Relaxed surfaces of NbSe2Br2 (C2/m)

Miller indices refer to the conventional cell with roughly a = 6.7 Å, b = 11.8 Å, c = 7.2 Å, beta = 113.0°. A slab's termination, or an adsorbate's site, needn't be the most stable one. Unless it was free, the lattice is the bulk crystal's, which may come from another functional.

A (011) slab (16 Br, 8 Nb and 16 Se atoms), relaxed in r2SCAN+rVV10:
40
Lattice="6.6915 0 0 2.6715 13.4893 0 0 0 28.5759" pbc="T T F"
Br 4.646 12.749 7.822
Se 0.668 2.652 8.124
Se 5.376 2.175 9.201
Nb 0.544 0.412 9.48
Br 2.759 4.592 9.842
Br 8.177 12.167 9.882
Br 6.11 5.455 10.307
Nb 0.674 3.013 10.738
Se 2.64 1.231 10.782
Se 3.951 7.926 10.937
Se 0.781 0.723 12.045
Nb 4.021 5.572 12.117
Se 2.06 7.297 12.053
Br 5.261 3.122 12.518
Br 6.109 9.732 12.708
Br 1.937 3.981 12.984
Br 2.768 10.577 13.213
Se 5.996 6.415 13.604
Nb 4.024 8.131 13.562
Se 7.266 12.997 13.832
Se 4.119 5.784 14.744
Nb 7.362 10.65 15.014
Se 5.389 12.366 14.972
Br 1.926 8.204 15.363
Br 6.777 1.31 15.592
Br 5.277 9.049 15.868
Br 3.453 2.17 16.058
Se 1.242 4.569 16.531
Se 2.634 11.484 16.523
Nb 7.365 13.208 16.459
Se 7.435 10.854 17.639
Nb 1.349 2.279 17.837
Se 6.074 4.06 17.794
Br 5.275 13.326 18.269
Br 5.955 0.699 18.734
Br 3.208 6.614 18.694
Nb 1.478 4.88 19.095
Se 3.338 3.116 19.374
Se 1.355 2.639 20.452
Br 6.74 6.032 20.754

A (021) slab (12 Br, 6 Nb and 12 Se atoms), relaxed in r2SCAN+rVV10:
30
Lattice="6.6915 0 0 -0.6742 8.8929 0 0 0 29.2821" pbc="T T F"
Br 1.294 6.076 7.404
Se 0.659 0.279 8.818
Br 4.831 4.831 9.167
Nb -0.132 6.605 9.352
Se 4.698 8.358 9.679
Se 1.965 6.943 10.85
Br 2.757 1.536 11.075
Nb -0.001 8.637 11.403
Br 6.112 2.182 11.808
Se 0.108 6.042 11.875
Br 4.586 8.146 13.124
Se 3.934 4.298 13.176
Nb 4.016 1.694 13.546
Br 1.262 8.804 13.844
Se 2.051 3.344 14.051
Se 5.989 2.007 15.231
Br 6.104 5.44 15.438
Nb 4.024 3.657 15.736
Se 4.105 1.053 16.106
Br 2.78 6.097 16.158
Se 0.566 8.201 17.407
Br 1.928 3.169 17.474
Nb 0.676 5.607 17.879
Br 5.283 3.815 18.207
Se 5.4 7.301 18.433
Se 2.668 5.886 19.603
Nb 0.806 7.639 19.93
Br 3.209 0.519 20.116
Se 0.69 5.072 20.464
Br -0.619 8.168 21.878

A (11-2) slab (16 Br, 8 Nb and 16 Se atoms), relaxed in r2SCAN+rVV10:
40
Lattice="6.7443 0 0 1.4306 11.4582 0 0 0 28.413" pbc="T T F"
Se 6.659 0.965 7.407
Br 3.169 0.349 7.677
Br 5.941 8.643 8.051
Se 2.38 9.497 8.959
Nb 6.828 10.808 9.028
Se 5.81 1.923 9.321
Br 2.339 3.132 9.51
Nb 1.264 0.543 9.64
Se 3.378 6.063 10.757
Br 6.562 5.131 10.887
Br 5.002 11.028 10.929
Se 1.544 10.059 11.023
Nb 2.13 4.144 12.065
Br 1.015 1.597 12.156
Se 4.38 2.824 12.201
Se 2.441 6.642 12.759
Nb 4.689 5.319 12.916
Br 5.782 7.865 12.904
Br 6.998 4.338 14.087
Se 3.457 3.385 14.213
Se 6.817 10.762 14.2
Br 3.277 9.81 14.326
Br 4.493 6.283 15.509
Nb 5.585 8.828 15.497
Se 1.089 7.506 15.654
Se 5.895 11.324 16.212
Br 1.084 1.092 16.257
Nb 1.4 10.004 16.348
Se 1.986 4.089 17.39
Br 5.273 3.12 17.484
Br 3.712 9.017 17.526
Se 6.897 8.084 17.656
Nb 0.836 2.147 18.773
Br 7.935 11.016 18.903
Se 3.034 0.767 19.092
Nb 3.447 3.339 19.385
Se 1.15 4.65 19.454
Br 4.333 5.504 20.362
Br 5.675 2.341 20.736
Se 2.185 1.725 21.006

A (001) slab (12 Br, 6 Nb and 12 Se atoms), relaxed in r2SCAN+rVV10 with the first 10 atoms held:
30
Lattice="6.6915 0 0 3.3457 5.856 0 0 0 32.5324" pbc="T T F"
Se 1.257 0 14.083
Br 3.439 2.439 14.735
Br 6.785 3.417 14.735
Se 6.071 0 15.378
Nb 1.348 1.471 16.266
Nb 4.694 4.385 16.266
Se 3.318 0 17.155
Br 5.949 2.439 17.798
Br 2.603 3.417 17.798
Se 1.44 0 18.45
Se 3.927 0 7.43
Br 6.099 2.434 8.076
Br 2.753 3.422 8.076
Se 2.043 0 8.721
Nb 4.01 1.471 9.609
Nb 7.356 4.385 9.609
Se 5.98 0 10.499
Br 1.917 2.44 11.138
Br 5.262 3.416 11.138
Se 4.099 0 11.793
Se 5.289 0 20.739
Br 7.472 2.44 21.395
Br 4.126 3.416 21.395
Se 3.408 0 22.034
Nb 5.379 1.471 22.923
Nb 8.724 4.385 22.923
Se 0.654 0 23.812
Br 3.29 2.434 24.457
Br 6.635 3.422 24.457
Se 5.462 0 25.103
